Relaxed structures from a DFT study of these cases:
- HfCl4 adsorbed on a full inhibitor layer of 2,2,6,6-tetramethyl-3,5-heptanedione (enol) (bound by Hthd → C11H19O2* + ½ H2; 1.3 per nm²) on bare Cu(111)
- the reaction HfCl4 → HfCl3* + Cl* at a full inhibitor layer of 2,2,6,6-tetramethyl-3,5-heptanedione (enol) (bound by Hthd → C11H19O2* + ½ H2; 1.3 per nm²) on bare Cu(111)
- HfCl4 adsorbed on a full inhibitor layer of 2,2,6,6-tetramethyl-3,5-heptanedione (enol) (bound by Hthd → C11H19O2* + ½ H2; 1.3 per nm²), less one molecule per cell, on bare Cu(111)
- the reaction HfCl4 → HfCl3* + Cl* at a full inhibitor layer of 2,2,6,6-tetramethyl-3,5-heptanedione (enol) (bound by Hthd → C11H19O2* + ½ H2; 1.3 per nm²), less one molecule per cell, on bare Cu(111)

They can include metastable forms and reference structures, such as a clean host or a free molecule. Learned potentials proposed many of the starting structures, and made any amorphous part.

A slab (C22Cl4Cu108H38HfO4), relaxed in r2SCAN+rVV10 with the first 54 atoms held:
177
Lattice="13.0813 0 0 -6.5407 11.3288 0 0 0 25" pbc="T T F"
Cu 2.907 0 6
Cu 7.267 0 6
Cu 11.628 0 6
Cu 0.727 1.259 6
Cu 5.087 1.259 6
Cu 9.448 1.259 6
Cu -1.454 2.518 6
Cu 2.907 2.518 6
Cu 7.267 2.518 6
Cu 0.727 3.776 6
Cu 5.087 3.776 6
Cu 9.448 3.776 6
Cu -1.454 5.035 6
Cu 2.907 5.035 6
Cu 7.267 5.035 6
Cu -3.634 6.294 6
Cu 0.727 6.294 6
Cu 5.087 6.294 6
Cu -1.454 7.553 6
Cu 2.907 7.553 6
Cu 7.267 7.553 6
Cu -3.634 8.811 6
Cu 0.727 8.811 6
Cu 5.087 8.811 6
Cu -5.814 10.07 6
Cu -1.453 10.07 6
Cu 2.907 10.07 6
Cu 1.454 0 8.056
Cu 5.814 0 8.056
Cu 10.174 0 8.056
Cu -0.727 1.259 8.056
Cu 3.634 1.259 8.056
Cu 7.994 1.259 8.056
Cu 1.454 2.518 8.056
Cu 5.814 2.518 8.056
Cu 10.174 2.518 8.056
Cu -0.727 3.776 8.056
Cu 3.634 3.776 8.056
Cu 7.994 3.776 8.056
Cu -2.907 5.035 8.056
Cu 1.454 5.035 8.056
Cu 5.814 5.035 8.056
Cu -0.727 6.294 8.056
Cu 3.634 6.294 8.056
Cu 7.994 6.294 8.056
Cu -2.907 7.553 8.056
Cu 1.454 7.553 8.056
Cu 5.814 7.553 8.056
Cu -5.087 8.811 8.056
Cu -0.727 8.811 8.056
Cu 3.634 8.811 8.056
Cu -2.907 10.07 8.056
Cu 1.454 10.07 8.056
Cu 5.814 10.07 8.056
Cu 2.168 1.238 10.109
Cu 6.545 1.256 10.105
Cu 10.89 1.251 10.073
Cu -0.002 2.495 10.097
Cu 4.356 2.498 10.077
Cu 8.714 2.52 10.13
Cu 2.169 3.766 10.08
Cu 6.541 3.761 10.106
Cu 10.882 3.774 10.128
Cu -0.024 5.024 10.103
Cu 4.347 5.018 10.076
Cu 8.72 5.013 10.128
Cu -2.19 6.276 10.11
Cu 2.177 6.28 10.08
Cu 6.536 6.28 10.107
Cu -0.002 7.54 10.085
Cu 4.359 7.548 10.096
Cu 8.712 7.529 10.112
Cu -2.186 8.801 10.075
Cu 2.169 8.8 10.086
Cu 6.537 8.81 10.131
Cu -4.388 10.062 10.124
Cu -0.008 10.057 10.085
Cu 4.355 10.051 10.097
Cu -2.201 11.309 10.099
Cu 2.169 11.316 10.082
Cu 6.539 11.305 10.126
Cu 5.072 1.235 12.116
Cu 9.443 1.202 12.112
Cu 2.905 2.524 12.091
Cu 11.628 2.477 12.113
Cu 0.728 3.766 12.117
Cu 5.042 3.757 12.099
Cu 2.885 5.024 12.126
Cu 7.219 5.036 12.144
Cu 0.738 6.288 12.122
Cu 5.047 6.253 12.096
Cu 2.877 7.529 12.118
Cu 7.27 7.5 12.144
Cu -1.429 7.568 12.094
Cu -3.601 8.784 12.095
Cu 0.722 8.795 12.131
Cu 5.011 8.791 12.148
Cu 2.872 10.046 12.13
Cu -1.446 10.053 12.131
Cu 0.715 11.29 12.122
Cu 5.029 11.324 12.1
Cu 0.692 1.284 12.153
Cu 7.219 2.449 12.174
Cu 9.468 3.715 12.195
Cu -1.397 5.026 12.175
Cu 9.433 6.312 12.163
Cu 7.251 10.04 12.212
Cu -3.585 11.313 12.165
O 7.988 3.583 13.813
O -2.781 5.134 13.804
O 6.423 8.869 13.826
O -5.109 11.287 13.802
H 2.667 2.201 14.348
H 5.169 6.656 14.394
H -1.51 7.344 14.389
H 7.122 1.144 14.523
H 5.502 3.066 14.473
H -0.227 5.151 14.584
H 3.999 7.881 14.89
H 3.985 0.247 14.996
H 1.089 2.55 15.058
C 8.151 3.611 15.087
C -2.887 5.048 15.082
C 6.469 9.063 15.089
C -5.241 11.169 15.074
C 2.101 2.205 15.286
H 7.454 6.598 15.323
C 4.777 7.208 15.256
C -1.837 7.263 15.431
C 5.726 3.31 15.517
H -2.828 7.72 15.51
Cl 1.515 9.244 15.454
C 7.294 1.345 15.586
H 5.62 4.39 15.639
C 9.189 4.31 15.71
C -0.472 5.164 15.651
C 7.1 10.159 15.69
H 8.3 0.999 15.835
C 2.094 0.821 15.936
C 7.128 2.834 15.918
H 2.573 2.935 15.947
C -1.843 5.805 15.907
H 4.314 6.482 15.929
C 3.525 0.255 15.989
H -0.451 4.136 16.02
H -1.142 7.848 16.035
C 5.889 7.963 15.982
H 4.979 2.818 16.14
H 6.562 0.76 16.151
H 0.308 5.731 16.166
C 7.054 6.998 16.26
H -3.014 10.563 16.378
H 4.141 0.868 16.651
H 9.202 4.294 16.784
H 7.864 7.496 16.798
H 7.062 10.191 16.764
H 6.703 6.158 16.865
H 4.616 9.309 17.12
C 5.337 8.509 17.302
C 1.549 0.947 17.362
H 0.49 1.217 17.365
C 7.302 3.013 17.427
C -2.123 5.785 17.411
H -3.091 6.231 17.649
H 7.198 4.056 17.732
Hf 1.323 9.368 17.738
H 8.269 2.643 17.773
H -2.093 4.773 17.821
H 4.834 7.705 17.843
H 1.676 0.029 17.939
H 2.1 1.733 17.883
H 6.529 2.437 17.942
H -1.353 6.367 17.922
H 6.114 8.903 17.958
Cl -0.841 9.882 18.347
Cl 1.827 7.295 18.619
Cl 2.719 10.987 18.614

A slab (C22Cl4Cu108H38HfO4), relaxed in r2SCAN+rVV10 with the first 54 atoms held:
177
Lattice="13.0813 0 0 -6.5407 11.3288 0 0 0 25" pbc="T T F"
Cu 2.907 0 6
Cu 7.267 0 6
Cu 11.628 0 6
Cu 0.727 1.259 6
Cu 5.087 1.259 6
Cu 9.448 1.259 6
Cu -1.454 2.518 6
Cu 2.907 2.518 6
Cu 7.267 2.518 6
Cu 0.727 3.776 6
Cu 5.087 3.776 6
Cu 9.448 3.776 6
Cu -1.454 5.035 6
Cu 2.907 5.035 6
Cu 7.267 5.035 6
Cu -3.634 6.294 6
Cu 0.727 6.294 6
Cu 5.087 6.294 6
Cu -1.454 7.553 6
Cu 2.907 7.553 6
Cu 7.267 7.553 6
Cu -3.634 8.811 6
Cu 0.727 8.811 6
Cu 5.087 8.811 6
Cu -5.814 10.07 6
Cu -1.453 10.07 6
Cu 2.907 10.07 6
Cu 1.454 0 8.056
Cu 5.814 0 8.056
Cu 10.174 0 8.056
Cu -0.727 1.259 8.056
Cu 3.634 1.259 8.056
Cu 7.994 1.259 8.056
Cu 1.454 2.518 8.056
Cu 5.814 2.518 8.056
Cu 10.174 2.518 8.056
Cu -0.727 3.776 8.056
Cu 3.634 3.776 8.056
Cu 7.994 3.776 8.056
Cu -2.907 5.035 8.056
Cu 1.454 5.035 8.056
Cu 5.814 5.035 8.056
Cu -0.727 6.294 8.056
Cu 3.634 6.294 8.056
Cu 7.994 6.294 8.056
Cu -2.907 7.553 8.056
Cu 1.454 7.553 8.056
Cu 5.814 7.553 8.056
Cu -5.087 8.811 8.056
Cu -0.727 8.811 8.056
Cu 3.634 8.811 8.056
Cu -2.907 10.07 8.056
Cu 1.454 10.07 8.056
Cu 5.814 10.07 8.056
Cu 2.177 1.237 10.108
Cu 6.548 1.258 10.112
Cu 10.892 1.25 10.076
Cu -0.008 2.511 10.075
Cu 4.352 2.5 10.083
Cu 8.717 2.522 10.15
Cu 2.172 3.764 10.082
Cu 6.537 3.751 10.103
Cu 10.877 3.774 10.147
Cu -0.023 5.023 10.113
Cu 4.351 5.017 10.079
Cu 8.725 5.006 10.116
Cu -2.181 6.275 10.104
Cu 2.18 6.278 10.082
Cu 6.533 6.293 10.096
Cu 0.002 7.541 10.088
Cu 8.702 7.536 10.105
Cu 4.361 7.55 10.102
Cu -2.186 8.801 10.079
Cu 2.17 8.801 10.089
Cu 6.536 8.811 10.136
Cu -4.379 10.062 10.121
Cu -0.005 10.058 10.083
Cu 4.356 10.051 10.106
Cu -2.202 11.31 10.108
Cu 2.172 11.317 10.084
Cu 6.538 11.303 10.115
Cu 5.076 1.238 12.118
Cu 9.461 1.189 12.105
Cu 0.7 1.281 12.101
Cu 2.9 2.515 12.12
Cu 11.642 2.466 12.105
Cu 0.738 3.753 12.121
Cu 5.051 3.751 12.115
Cu 2.887 5.013 12.128
Cu 7.222 5.032 12.089
Cu 5.046 6.242 12.096
Cu 0.743 6.287 12.121
Cu 9.431 6.3 12.119
Cu 2.88 7.527 12.118
Cu -1.429 7.559 12.108
Cu -3.592 8.767 12.09
Cu 0.727 8.792 12.14
Cu -1.434 10.048 12.119
Cu 2.882 10.042 12.14
Cu 0.722 11.287 12.119
Cu 5.057 11.317 12.125
Cu 2.939 0.006 12.189
Cu 7.215 2.459 12.205
Cu 9.454 3.732 12.247
Cu -1.391 5.036 12.188
Cu 7.277 7.502 12.167
Cu 5.019 8.797 12.169
Cu 7.232 10.065 12.194
O -4.676 10.547 13.844
O 8.218 3.184 13.91
O -2.616 4.858 13.856
O 6.434 8.486 13.852
H 4.317 0.007 14.529
H -0.111 5.364 14.499
H 5.353 6.15 14.493
H -1.788 7.277 14.489
H 2.436 1.664 14.55
H 5.721 2.708 14.629
H 7.334 0.784 14.658
H 4.118 7.403 14.668
C -2.721 4.797 15.131
C 6.609 8.566 15.114
C -4.762 10.402 15.114
C 8.375 3.275 15.173
C 4.829 6.783 15.219
C 2.274 1.448 15.61
C -0.304 5.223 15.567
C -1.973 7.106 15.555
Cl 1.481 8.856 15.568
C -2.426 11.058 15.568
C 7.583 1.004 15.701
C 5.967 2.944 15.668
C 7.491 9.462 15.728
H -2.172 10.003 15.693
H 1.221 1.64 15.836
H 5.855 4.022 15.807
C 9.383 4.037 15.778
H -0.122 4.172 15.806
H -3.001 7.413 15.773
H 8.618 0.698 15.874
C -1.732 5.64 15.94
H 4.26 6.125 15.883
C 2.655 0.001 15.953
C 7.386 2.489 16.035
C 5.806 7.628 16.027
H 0.418 5.832 16.117
H 7.377 6.117 16.053
H -1.295 7.752 16.116
H 4.772 0.316 16.209
H 2.883 2.144 16.192
H 6.927 0.398 16.333
H 5.241 2.444 16.311
H 4.371 9.181 16.511
C 6.788 6.703 16.763
H 7.519 9.428 16.804
H 9.396 4.051 16.852
C 5.011 8.467 17.036
H 6.229 6.01 17.398
H 7.479 7.264 17.396
C 7.592 2.681 17.538
C -1.907 5.5 17.453
C -4.045 11.122 17.459
H 4.387 7.803 17.642
H 5.65 9.031 17.717
H 7.463 3.724 17.837
H -1.746 4.474 17.79
H -2.897 5.826 17.781
H -3.762 10.112 17.763
H -5.068 11.316 17.79
H 8.578 2.342 17.862
Hf 1.387 9.043 17.857
H 3.153 0.489 17.984
H -1.17 6.131 17.955
H 6.849 2.086 18.075
Cl -0.753 9.622 18.487
Cl 2.811 10.648 18.709
Cl 1.818 6.982 18.802

A slab (C22Cu108H38O4), relaxed in r2SCAN+rVV10 with the first 54 atoms held:
172
Lattice="13.0813 0 0 -6.5407 11.3288 0 0 0 25" pbc="T T F"
Cu 2.907 0 6
Cu 7.267 0 6
Cu 11.628 0 6
Cu 0.727 1.259 6
Cu 5.087 1.259 6
Cu 9.448 1.259 6
Cu -1.454 2.518 6
Cu 2.907 2.518 6
Cu 7.267 2.518 6
Cu 0.727 3.776 6
Cu 5.087 3.776 6
Cu 9.448 3.776 6
Cu -1.454 5.035 6
Cu 2.907 5.035 6
Cu 7.267 5.035 6
Cu -3.634 6.294 6
Cu 0.727 6.294 6
Cu 5.087 6.294 6
Cu -1.454 7.553 6
Cu 2.907 7.553 6
Cu 7.267 7.553 6
Cu -3.634 8.811 6
Cu 0.727 8.811 6
Cu 5.087 8.811 6
Cu -5.814 10.07 6
Cu -1.453 10.07 6
Cu 2.907 10.07 6
Cu 1.454 0 8.056
Cu 5.814 0 8.056
Cu 10.174 0 8.056
Cu -0.727 1.259 8.056
Cu 3.634 1.259 8.056
Cu 7.994 1.259 8.056
Cu 1.454 2.518 8.056
Cu 5.814 2.518 8.056
Cu 10.174 2.518 8.056
Cu -0.727 3.776 8.056
Cu 3.634 3.776 8.056
Cu 7.994 3.776 8.056
Cu -2.907 5.035 8.056
Cu 1.454 5.035 8.056
Cu 5.814 5.035 8.056
Cu -0.727 6.294 8.056
Cu 3.634 6.294 8.056
Cu 7.994 6.294 8.056
Cu -2.907 7.553 8.056
Cu 1.454 7.553 8.056
Cu 5.814 7.553 8.056
Cu -5.087 8.811 8.056
Cu -0.727 8.811 8.056
Cu 3.634 8.811 8.056
Cu -2.907 10.07 8.056
Cu 1.454 10.07 8.056
Cu 5.814 10.07 8.056
Cu 2.176 1.236 10.108
Cu 10.893 1.25 10.075
Cu 6.546 1.257 10.112
Cu -0.008 2.51 10.075
Cu 4.351 2.501 10.082
Cu 8.715 2.52 10.14
Cu 2.172 3.763 10.082
Cu 6.538 3.754 10.103
Cu 10.878 3.773 10.139
Cu -0.021 5.024 10.11
Cu 4.35 5.018 10.078
Cu 8.723 5.011 10.119
Cu -2.185 6.275 10.107
Cu 2.181 6.279 10.081
Cu 6.534 6.293 10.1
Cu 0.001 7.54 10.086
Cu 8.704 7.532 10.12
Cu 4.361 7.552 10.104
Cu -2.189 8.801 10.082
Cu 2.17 8.801 10.088
Cu 6.536 8.81 10.134
Cu 4.356 10.05 10.109
Cu -4.378 10.06 10.118
Cu -0.005 10.057 10.082
Cu -2.202 11.31 10.106
Cu 2.171 11.315 10.082
Cu 6.537 11.303 10.114
Cu 5.073 1.238 12.116
Cu 9.46 1.191 12.1
Cu 0.7 1.281 12.103
Cu 2.897 2.513 12.122
Cu 11.641 2.47 12.109
Cu 0.736 3.754 12.122
Cu 5.046 3.751 12.113
Cu 2.884 5.012 12.126
Cu 7.216 5.035 12.096
Cu 5.043 6.242 12.096
Cu 0.741 6.288 12.118
Cu 9.431 6.299 12.149
Cu 2.877 7.529 12.118
Cu -1.427 7.563 12.103
Cu -3.595 8.771 12.101
Cu 0.728 8.794 12.139
Cu 2.881 10.042 12.14
Cu -1.434 10.051 12.116
Cu 0.722 11.288 12.119
Cu 5.057 11.321 12.126
Cu 2.934 0.008 12.187
Cu 7.216 2.458 12.196
Cu 9.463 3.724 12.218
Cu -1.391 5.027 12.18
Cu 7.274 7.509 12.173
Cu 5.021 8.802 12.175
Cu 7.232 10.079 12.183
O -2.7 5.047 13.825
O -4.65 10.444 13.844
O 8.176 3.321 13.869
O 6.379 8.455 13.858
H 2.419 1.594 14.549
H -0.136 5.361 14.461
H 5.245 6.173 14.523
H -1.704 7.364 14.488
H -2.232 11.27 14.531
H 7.39 0.876 14.564
H 5.716 2.758 14.599
H 4.008 7.433 14.632
C 8.348 3.378 15.134
C -2.768 4.93 15.102
C 6.519 8.568 15.122
C -4.777 10.336 15.116
C 4.702 6.824 15.219
C -0.333 5.207 15.526
C 7.632 1.066 15.614
C 2.255 1.381 15.61
C 5.96 2.958 15.646
C -1.872 7.192 15.557
C -2.434 11.005 15.574
H -0.217 4.141 15.739
C 9.35 4.148 15.741
C 7.424 9.446 15.732
H -2.166 9.956 15.714
H 8.676 0.783 15.774
H 1.201 1.57 15.834
H 5.808 4.024 15.833
H -2.871 7.565 15.805
C -1.73 5.707 15.916
H 4.113 6.184 15.88
C 7.396 2.538 15.985
C 5.654 7.688 16.036
C -3.896 11.264 15.954
H 0.427 5.759 16.085
H -1.131 7.777 16.107
H 4.76 0.282 16.204
H 7.003 0.417 16.227
H 2.862 2.08 16.189
H 7.21 6.166 16.187
H 5.257 2.401 16.268
H 4.191 9.255 16.406
H 9.385 4.125 16.815
C 6.587 6.773 16.849
H 7.423 9.441 16.809
C 4.827 8.576 16.978
C -1.904 5.552 17.427
C 7.613 2.706 17.49
H 5.987 6.1 17.468
H 7.246 7.343 17.506
C -4.051 11.057 17.461
H 4.185 7.947 17.6
H 5.456 9.174 17.64
H -1.784 4.515 17.747
H 8.609 2.382 17.798
H 7.465 3.74 17.81
H -2.88 5.913 17.763
H -3.769 10.045 17.763
H -5.071 11.253 17.798
H -1.139 6.145 17.933
H 3.149 0.425 17.982
H 6.887 2.086 18.021

A slab (C22Cu108H38O4), relaxed in r2SCAN+rVV10 with the first 54 atoms held:
172
Lattice="13.0813 0 0 -6.5407 11.3288 0 0 0 25" pbc="T T F"
Cu 2.907 0 6
Cu 7.267 0 6
Cu 11.628 0 6
Cu 0.727 1.259 6
Cu 5.087 1.259 6
Cu 9.448 1.259 6
Cu -1.454 2.518 6
Cu 2.907 2.518 6
Cu 7.267 2.518 6
Cu 0.727 3.776 6
Cu 5.087 3.776 6
Cu 9.448 3.776 6
Cu -1.454 5.035 6
Cu 2.907 5.035 6
Cu 7.267 5.035 6
Cu -3.634 6.294 6
Cu 0.727 6.294 6
Cu 5.087 6.294 6
Cu -1.454 7.553 6
Cu 2.907 7.553 6
Cu 7.267 7.553 6
Cu -3.634 8.811 6
Cu 0.727 8.811 6
Cu 5.087 8.811 6
Cu -5.814 10.07 6
Cu -1.453 10.07 6
Cu 2.907 10.07 6
Cu 1.454 0 8.056
Cu 5.814 0 8.056
Cu 10.174 0 8.056
Cu -0.727 1.259 8.056
Cu 3.634 1.259 8.056
Cu 7.994 1.259 8.056
Cu 1.454 2.518 8.056
Cu 5.814 2.518 8.056
Cu 10.174 2.518 8.056
Cu -0.727 3.776 8.056
Cu 3.634 3.776 8.056
Cu 7.994 3.776 8.056
Cu -2.907 5.035 8.056
Cu 1.454 5.035 8.056
Cu 5.814 5.035 8.056
Cu -0.727 6.294 8.056
Cu 3.634 6.294 8.056
Cu 7.994 6.294 8.056
Cu -2.907 7.553 8.056
Cu 1.454 7.553 8.056
Cu 5.814 7.553 8.056
Cu -5.087 8.811 8.056
Cu -0.727 8.811 8.056
Cu 3.634 8.811 8.056
Cu -2.907 10.07 8.056
Cu 1.454 10.07 8.056
Cu 5.814 10.07 8.056
Cu 2.165 1.24 10.109
Cu 10.899 1.236 10.103
Cu 6.543 1.257 10.104
Cu -0.001 2.494 10.105
Cu 4.355 2.501 10.076
Cu 8.713 2.521 10.118
Cu 2.169 3.768 10.081
Cu 6.542 3.765 10.11
Cu 10.881 3.772 10.124
Cu -0.026 5.022 10.104
Cu 4.347 5.023 10.081
Cu 8.718 5.019 10.132
Cu -2.192 6.276 10.113
Cu 2.175 6.275 10.078
Cu 6.534 6.27 10.103
Cu -0.003 7.538 10.082
Cu 8.718 7.528 10.102
Cu 4.36 7.554 10.105
Cu -2.188 8.803 10.079
Cu 2.173 8.795 10.08
Cu 6.531 8.815 10.124
Cu -4.384 10.065 10.114
Cu -0.01 10.059 10.086
Cu 4.359 10.059 10.111
Cu -2.199 11.313 10.097
Cu 2.167 11.32 10.078
Cu 6.531 11.311 10.135
Cu 5.073 1.244 12.117
Cu 9.431 1.212 12.11
Cu 2.907 2.528 12.092
Cu 11.626 2.493 12.125
Cu 0.73 3.772 12.123
Cu 5.043 3.762 12.099
Cu 2.887 5.025 12.135
Cu 0.737 6.289 12.12
Cu 5.055 6.259 12.123
Cu 2.87 7.52 12.112
Cu 7.258 7.523 12.117
Cu -1.432 7.578 12.088
Cu -3.619 8.794 12.108
Cu 0.713 8.797 12.124
Cu 2.841 10.048 12.09
Cu -1.453 10.06 12.132
Cu 0.705 11.301 12.133
Cu 11.579 0.014 12.169
Cu 0.703 1.291 12.166
Cu 7.223 2.456 12.167
Cu 9.468 3.716 12.182
Cu -1.398 5.026 12.178
Cu 7.218 5.052 12.162
Cu 9.42 6.33 12.165
Cu 5.033 8.733 12.165
Cu 7.284 10.011 12.187
Cu -3.589 11.322 12.157
O 1.317 0.019 13.804
O 7.999 3.786 13.791
O -2.745 5.345 13.797
O 5.441 9.934 13.797
H -1.189 7.361 14.35
H 2.495 2.347 14.399
H 5.512 3.215 14.389
H 3.11 9 14.364
H 5.017 7.329 14.522
H 3.818 0.257 14.639
H 7.237 1.387 14.644
H -0.24 5.034 14.675
C 1.118 0.021 15.076
C 8.099 3.93 15.066
C -2.898 5.315 15.07
C 5.612 9.916 15.067
C 2.099 2.264 15.417
H 1.082 2.663 15.409
C 5.672 3.524 15.428
C -1.537 7.376 15.389
H -2.441 7.989 15.43
C 3.235 9.231 15.428
H 5.486 4.599 15.493
C 5.1 7.559 15.589
H 2.917 10.265 15.586
C 3.518 0.201 15.69
C 7.344 1.666 15.696
C 9.095 4.689 15.686
C -0.526 5.104 15.729
C 6.617 10.657 15.697
C 2.127 0.81 15.911
C 7.08 3.165 15.911
C -1.791 5.958 15.91
H 6.133 7.372 15.897
C 4.682 9.011 15.88
H 8.353 1.397 16.02
H 4.932 3.006 16.041
H -0.756 7.859 15.982
H 2.566 8.571 15.986
H -2.997 10.482 15.998
H 2.711 2.896 16.064
H -0.684 4.092 16.111
H 4.442 6.873 16.129
H 4.257 0.749 16.279
H 6.627 1.076 16.273
H 0.307 5.556 16.274
H 9.061 4.735 16.759
H 6.61 10.661 16.772
C 1.815 0.801 17.409
C 7.172 3.471 17.407
C -2.128 6.036 17.4
C 4.771 9.256 17.388
H 0.835 1.233 17.622
H 7.012 4.532 17.613
H -3.04 6.61 17.579
H 4.533 10.291 17.644
H 8.133 3.172 17.83
H -2.244 5.045 17.846
H 5.759 9.015 17.784
H -4.688 11.122 17.829
H 2.565 1.402 17.928
H 6.394 2.91 17.929
H -1.309 6.537 17.921
H 4.048 8.612 17.893

A slab (C22Cl4Cu108H38HfO4), relaxed in r2SCAN+rVV10 with the first 54 atoms held:
177
Lattice="13.0813 0 0 -6.5407 11.3288 0 0 0 25" pbc="T T F"
Cu 2.907 0 6
Cu 7.267 0 6
Cu 11.628 0 6
Cu 0.727 1.259 6
Cu 5.087 1.259 6
Cu 9.448 1.259 6
Cu -1.454 2.518 6
Cu 2.907 2.518 6
Cu 7.267 2.518 6
Cu 0.727 3.776 6
Cu 5.087 3.776 6
Cu 9.448 3.776 6
Cu -1.454 5.035 6
Cu 2.907 5.035 6
Cu 7.267 5.035 6
Cu -3.634 6.294 6
Cu 0.727 6.294 6
Cu 5.087 6.294 6
Cu -1.454 7.553 6
Cu 2.907 7.553 6
Cu 7.267 7.553 6
Cu -3.634 8.811 6
Cu 0.727 8.811 6
Cu 5.087 8.811 6
Cu -5.814 10.07 6
Cu -1.453 10.07 6
Cu 2.907 10.07 6
Cu 1.454 0 8.056
Cu 5.814 0 8.056
Cu 10.174 0 8.056
Cu -0.727 1.259 8.056
Cu 3.634 1.259 8.056
Cu 7.994 1.259 8.056
Cu 1.454 2.518 8.056
Cu 5.814 2.518 8.056
Cu 10.174 2.518 8.056
Cu -0.727 3.776 8.056
Cu 3.634 3.776 8.056
Cu 7.994 3.776 8.056
Cu -2.907 5.035 8.056
Cu 1.454 5.035 8.056
Cu 5.814 5.035 8.056
Cu -0.727 6.294 8.056
Cu 3.634 6.294 8.056
Cu 7.994 6.294 8.056
Cu -2.907 7.553 8.056
Cu 1.454 7.553 8.056
Cu 5.814 7.553 8.056
Cu -5.087 8.811 8.056
Cu -0.727 8.811 8.056
Cu 3.634 8.811 8.056
Cu -2.907 10.07 8.056
Cu 1.454 10.07 8.056
Cu 5.814 10.07 8.056
Cu 2.178 1.233 10.107
Cu 6.545 1.23 10.11
Cu 10.9 1.227 10.085
Cu -0.003 2.514 10.081
Cu 4.352 2.508 10.078
Cu 8.717 2.508 10.091
Cu 2.149 3.761 10.11
Cu 6.532 3.765 10.08
Cu 10.88 3.776 10.057
Cu -0.014 5.007 10.118
Cu 4.346 5.014 10.077
Cu 8.716 5.02 10.091
Cu -2.184 6.273 10.089
Cu 2.165 6.278 10.08
Cu 6.535 6.292 10.1
Cu 8.707 7.545 10.115
Cu -0.002 7.558 10.115
Cu 4.359 7.55 10.096
Cu -2.194 8.796 10.096
Cu 2.168 8.805 10.106
Cu 6.539 8.803 10.128
Cu -4.376 10.057 10.13
Cu 0.009 10.057 10.104
Cu -2.197 11.313 10.104
Cu 2.175 11.311 10.113
Cu 6.525 11.294 10.125
Cu 4.348 10.058 10.17
Cu 11.589 2.548 12.048
Cu 0.706 1.276 12.076
Cu 5.082 1.262 12.113
Cu 9.434 1.292 12.11
Cu 2.924 2.51 12.107
Cu 7.252 2.524 12.12
Cu 5.08 3.758 12.115
Cu 2.901 5.019 12.109
Cu 7.269 4.996 12.113
Cu 5.064 6.228 12.094
Cu 0.711 6.273 12.108
Cu 9.444 6.252 12.138
Cu -1.469 7.51 12.127
Cu 2.894 7.493 12.098
Cu -3.603 8.744 12.148
Cu -1.465 10.046 12.086
Cu 2.931 0.027 12.186
Cu 7.236 0.03 12.174
Cu 11.604 0.031 12.21
Cu 0.696 3.756 12.232
Cu 9.44 3.764 12.151
Cu -1.491 5.012 12.155
Cu 7.286 7.471 12.162
Cu 0.692 8.751 12.193
Cu 5.038 8.753 12.167
Cu 2.905 10.053 12.176
Cu 7.257 10.057 12.181
O 6.491 8.606 13.771
O -4.342 10.239 13.806
Cl 1.407 10.075 14.06
H 5.546 6.201 14.329
Cl 11.89 0.245 14.531
H 2.921 1.318 14.464
Cl 1.125 3.746 14.527
H 4.016 8.232 14.497
H -1.862 10.784 14.536
H 7.494 1.943 14.58
Hf -1.219 2.766 14.697
H -1.565 7.605 14.879
H 6.735 3.504 14.955
C 6.654 8.601 15.051
C -4.469 10.154 15.082
O -1.597 4.704 15.179
H -0.154 6.598 15.208
O 9.895 2.663 15.273
C 7.008 2.528 15.367
C 5.81 6.307 15.388
C 2.764 1.151 15.535
H 6.839 5.953 15.509
C 4.235 8.249 15.57
C -2.085 10.64 15.6
H 6.089 2.009 15.65
C -0.909 7.231 15.674
C 7.666 9.32 15.688
H 1.75 1.452 15.791
C 5.661 7.761 15.857
H 4.081 9.269 15.929
H -1.881 9.602 15.853
C -3.532 11.023 15.924
H 5.141 5.659 15.958
H 3.455 1.802 16.077
C 9.202 3.347 16.118
C -2.304 5.22 16.117
H 3.514 7.591 16.061
H -0.403 8.082 16.132
H -1.399 11.271 16.169
H 8.79 0.681 16.303
C 7.932 2.664 16.587
C 9.613 4.601 16.577
C -1.699 6.459 16.736
H -3.483 7.703 16.697
H 7.668 9.297 16.763
Cl -0.624 2.317 17.001
C 8.317 1.263 17.092
H 9.02 5.098 17.326
H 0.058 5.303 17.335
H 7.415 0.739 17.416
H 6.894 4.422 17.366
C -2.733 7.352 17.41
C 5.911 7.814 17.365
C -3.778 10.904 17.429
H 6.905 7.439 17.624
C 7.214 3.432 17.694
H -4.782 11.245 17.693
C -0.706 5.929 17.796
H -2.226 8.222 17.83
H 5.803 8.826 17.758
H -3.641 9.888 17.799
H 9.005 1.327 17.938
H 5.176 7.181 17.867
H 3.478 0.215 17.951
H 6.319 2.878 17.986
H -3.24 6.846 18.234
H -0.221 6.785 18.273
H 7.841 3.54 18.582
H -1.215 5.342 18.561
